Relaxed surfaces of ScGa7N8 (Cm)

Miller indices refer to the conventional cell with roughly a = 10.6 Å, b = 6.5 Å, c = 7.7 Å, beta = 133.1°. A slab's termination, or an adsorbate's site, needn't be the most stable one. Unless it was free, the lattice is the bulk crystal's, which may come from another functional.

A (010) slab (56 Ga, 64 N and 8 Sc atoms), relaxed in r2SCAN:
128
Lattice="7.6399 0 0 -1.0472 15.26 0 0 0 27.7896" pbc="T T F"
Sc -0.917 15.131 7.238
N 1.613 13.975 7.326
N 6.814 1.667 7.439
N 5.149 13.937 7.54
N 2.257 2.484 7.56
Ga 0.464 2.907 7.743
Ga 3.381 14.432 7.672
Ga 3.217 4.064 7.803
Ga 5.639 1.849 8.908
N 4.775 3.67 8.888
Ga 5.512 12.651 8.93
N 0.64 7.343 9.033
N 4.3 11.199 8.964
Ga 0.92 13.393 9.029
N 4.252 0.527 9.093
Ga 2.463 1.248 9.062
N 0.2 4.259 9.102
Ga 1.558 5.699 9.079
N 3.761 8.065 9.148
N 0.017 15.171 9.089
N -0.35 12.027 9.179
Ga 6.103 4.909 9.327
Ga 1.978 8.593 9.3
Ga 4.908 9.513 9.277
Sc 3.046 11.473 10.508
Ga -0.464 7.579 10.592
N 1.625 9.923 10.631
Ga -0.132 10.791 10.6
N 2.08 13.306 10.604
N 6.658 1.74 10.666
N 2.162 2.301 10.719
Sc 3.606 3.762 10.699
N 2.645 5.561 10.716
N 5.789 6.14 10.712
Ga 4 6.968 10.692
N 6.231 9.29 10.664
N 5.206 13.796 10.671
Ga 3.458 14.661 10.691
Ga 6.537 15.228 10.653
Ga 0.413 3.097 10.768
N 0.656 7.407 12.199
Ga 5.487 12.663 12.232
Ga 0.982 13.33 12.206
N 0.089 15.052 12.201
N 4.255 0.464 12.309
Ga 2.452 1.215 12.298
Ga 5.595 1.887 12.316
N 0.188 4.262 12.311
Ga 1.534 5.696 12.307
N 3.754 8.057 12.316
Ga 1.956 8.865 12.262
Ga 5.082 9.513 12.29
N 4.169 11.217 12.268
N -0.345 11.886 12.255
N 4.716 3.613 12.392
Ga 6.034 5.033 12.381
Ga -0.098 10.813 13.848
Ga 3.041 11.407 13.826
N 2.087 13.137 13.847
N 6.695 1.803 13.904
N 2.201 2.326 13.92
Ga 0.426 3.183 13.941
N 2.61 5.507 13.943
N 5.711 6.107 13.934
Ga 3.951 6.942 13.914
Sc -0.506 7.617 13.884
N 6.172 9.433 13.885
N 1.677 9.956 13.87
N 5.187 13.737 13.855
Ga 3.427 14.572 13.875
Sc -1.03 15.247 13.905
Ga 3.564 3.777 13.964
N 4.192 11.243 15.397
Ga 5.511 12.663 15.408
N 4.278 0.427 15.474
Ga 2.479 1.235 15.527
Ga 5.605 1.883 15.499
N 4.693 3.587 15.521
N 0.178 4.256 15.534
N 3.731 8.094 15.481
Ga 1.928 8.845 15.492
Ga 5.072 9.517 15.474
N -0.335 11.892 15.479
Ga 1.01 13.326 15.483
Ga 6.01 5.033 15.558
Ga 1.505 5.7 15.584
N 0.613 7.422 15.588
N 0.133 15.037 15.591
Ga -0.111 10.727 17.022
N 6.754 1.66 17.125
N 5.729 6.166 17.119
Ga 3.982 7.031 17.099
Ga 7.061 7.598 17.136
N 6.135 9.37 17.124
N 1.638 9.931 17.07
Sc 3.083 11.392 17.091
N 2.122 13.191 17.074
N 5.266 13.77 17.077
Ga 3.477 14.598 17.098
N 2.149 2.293 17.159
Ga 0.392 3.161 17.19
N 2.603 5.676 17.186
Ga -0.988 15.209 17.198
Sc 3.57 3.843 17.281
Ga 2.502 0.963 18.49
Ga 5.431 1.883 18.512
Ga 5.579 12.54 18.462
N 4.284 0.435 18.642
N 0.173 4.397 18.611
N 0.541 7.541 18.701
N 3.728 8.157 18.696
Ga 1.94 8.878 18.727
N -0.324 11.889 18.688
Ga 1.034 13.329 18.711
N 4.824 3.569 18.826
Ga 1.444 5.763 18.761
N 0.116 14.973 18.756
Ga 6.036 5.021 18.859
Ga 5.115 9.479 18.881
N 4.251 11.3 18.901
Ga -0.059 10.537 20.046
Ga 2.693 11.694 19.986
Ga 3.905 6.802 20.117
N 5.673 6.307 20.25
N 1.733 10.114 20.229
N 6.291 9.297 20.351
N 2.137 6.345 20.464
Sc -0.394 7.501 20.552
